Relaxed surfaces of SnS3SeSr3 (Cm)

Miller indices refer to the conventional cell with roughly a = 8.6 Å, b = 8.7 Å, c = 6.1 Å, beta = 90.5°. A slab's termination, or an adsorbate's site, needn't be the most stable one. Unless it was free, the lattice is the bulk crystal's, which may come from another functional.

A (001) slab (9 S, 3 Se, 3 Sn and 9 Sr atoms), relaxed in r2SCAN with the first 8 atoms held:
24
Lattice="6.116 0 0 -0.0247 6.116 0 0 0 30.5426" pbc="T T F"
S 3.02 3.032 13.754
Sr 6.084 3.056 13.764
Sr 3.031 6.096 13.764
Se 6.078 6.102 13.923
Sr 3.017 3.029 16.784
S 6.053 3.317 16.789
Sn 5.919 5.943 16.755
S 3.293 6.067 16.789
Se 6.043 6.067 7.617
S 3.002 3.014 7.798
Sr 6.067 3.023 7.834
Sr 2.998 6.079 7.834
S 6.08 3.352 10.746
Sn 5.959 5.983 10.702
S 3.327 6.093 10.746
Sr 3.035 3.047 10.772
S 2.989 3.001 19.771
Sr 6.052 3.036 19.84
Sr 3.011 6.064 19.84
Se 6.063 6.088 19.913
Sr 2.974 2.986 22.783
S 5.999 3.263 22.762
Sn 5.828 5.851 22.757
S 3.239 6.012 22.762

A (010) slab (9 S, 3 Se, 3 Sn and 9 Sr atoms), relaxed in r2SCAN:
24
Lattice="6.0543 0 0 0.0752 8.6316 0 0 0 28.3744" pbc="T T F"
S 6.052 2.217 7.899
Sr 3.037 2.265 7.947
Sn 6.003 0.278 9.691
Se 3.261 8.61 9.739
S 3.041 4.233 9.986
Sr 6.071 4.228 10.062
S 0.022 1.845 11.792
Sr 3.049 2.056 12.039
Sr 3.071 6.455 11.966
S 6.1 6.273 12.245
Se 3.145 4.295 14.187
Sn 6.082 4.505 14.187
S 3.091 8.572 14.187
Sr 6.121 8.561 14.187
S 6.1 6.273 16.13
Sr 3.049 2.056 16.336
Sr 3.071 6.455 16.408
S 0.022 1.845 16.583
Sr 6.071 4.228 18.312
S 3.041 4.233 18.388
Se 3.261 8.61 18.635
Sn 6.003 0.278 18.684
Sr 3.037 2.265 20.427
S 6.052 2.217 20.476

A (110) slab (9 S, 3 Se, 3 Sn and 9 Sr atoms), relaxed in r2SCAN with the first 8 atoms held:
24
Lattice="6.0543 0 0 0.0376 6.1159 0 0 0 30.7029" pbc="T T F"
Sr 2.999 0.014 13.84
S 3.009 3.078 13.816
Sr 6.038 3.062 13.832
S 6.023 0.026 14.12
Sn 5.973 0.16 16.746
Se 3.14 0.019 16.887
S 6.023 2.786 16.869
Sr 2.999 3.066 16.88
S 3.018 3.092 7.733
Sr 3.007 0.03 7.76
S 6.031 0.045 7.841
Sr 6.046 3.084 7.896
Se 3.092 0.001 10.731
Sn 6.014 0.13 10.671
S 6.045 2.756 10.768
Sr 3.017 3.053 10.83
S 2.991 3.091 19.869
Sr 2.981 0.026 20.017
Sr 6.02 3.075 19.954
S 6.004 0.029 20.074
Sn 5.963 0.214 22.777
S 6.019 2.803 22.845
Sr 2.996 3.073 22.942
Se 3.113 0.03 23.027

A (130) slab (12 S, 4 Se, 4 Sn and 12 Sr atoms), relaxed in r2SCAN with the first 16 atoms held:
32
Lattice="6.0543 0 0 0.1129 13.6533 0 0 0 27.7036" pbc="T T F"
S 6.06 2.474 11.65
Sr 3.037 2.72 11.785
Sr 6.114 9.549 11.798
S 3.084 9.571 11.79
Sn 6.048 5.649 13.103
Se 3.215 5.46 13.166
Sr 3.112 12.289 13.179
S 6.135 12.174 13.435
S 6.098 7.942 14.39
S 3.009 1.385 14.53
Sr 6.038 1.364 14.537
Sr 3.074 8.188 14.524
Sn 6.086 11.117 15.842
Sr 3.037 4.103 15.919
Se 3.253 10.928 15.906
S 6.06 3.988 16.174
S 6.032 1.612 7.834
Sr 3.017 1.669 7.875
S 3.029 4.257 9.132
Sr 6.058 4.162 9.291
Sn 5.98 0.309 10.161
Se 3.17 0.047 10.284
Sr 3.064 6.905 10.543
S 6.085 6.835 10.596
S 6.155 13.43 17.025
Sr 3.016 0.003 17.194
S 3.032 6.764 17.182
Sr 6.061 6.776 17.16
Sn 6.002 3.051 18.644
Se 3.164 2.737 18.698
Sr 3.021 5.47 19.734
S 6.036 5.455 19.785
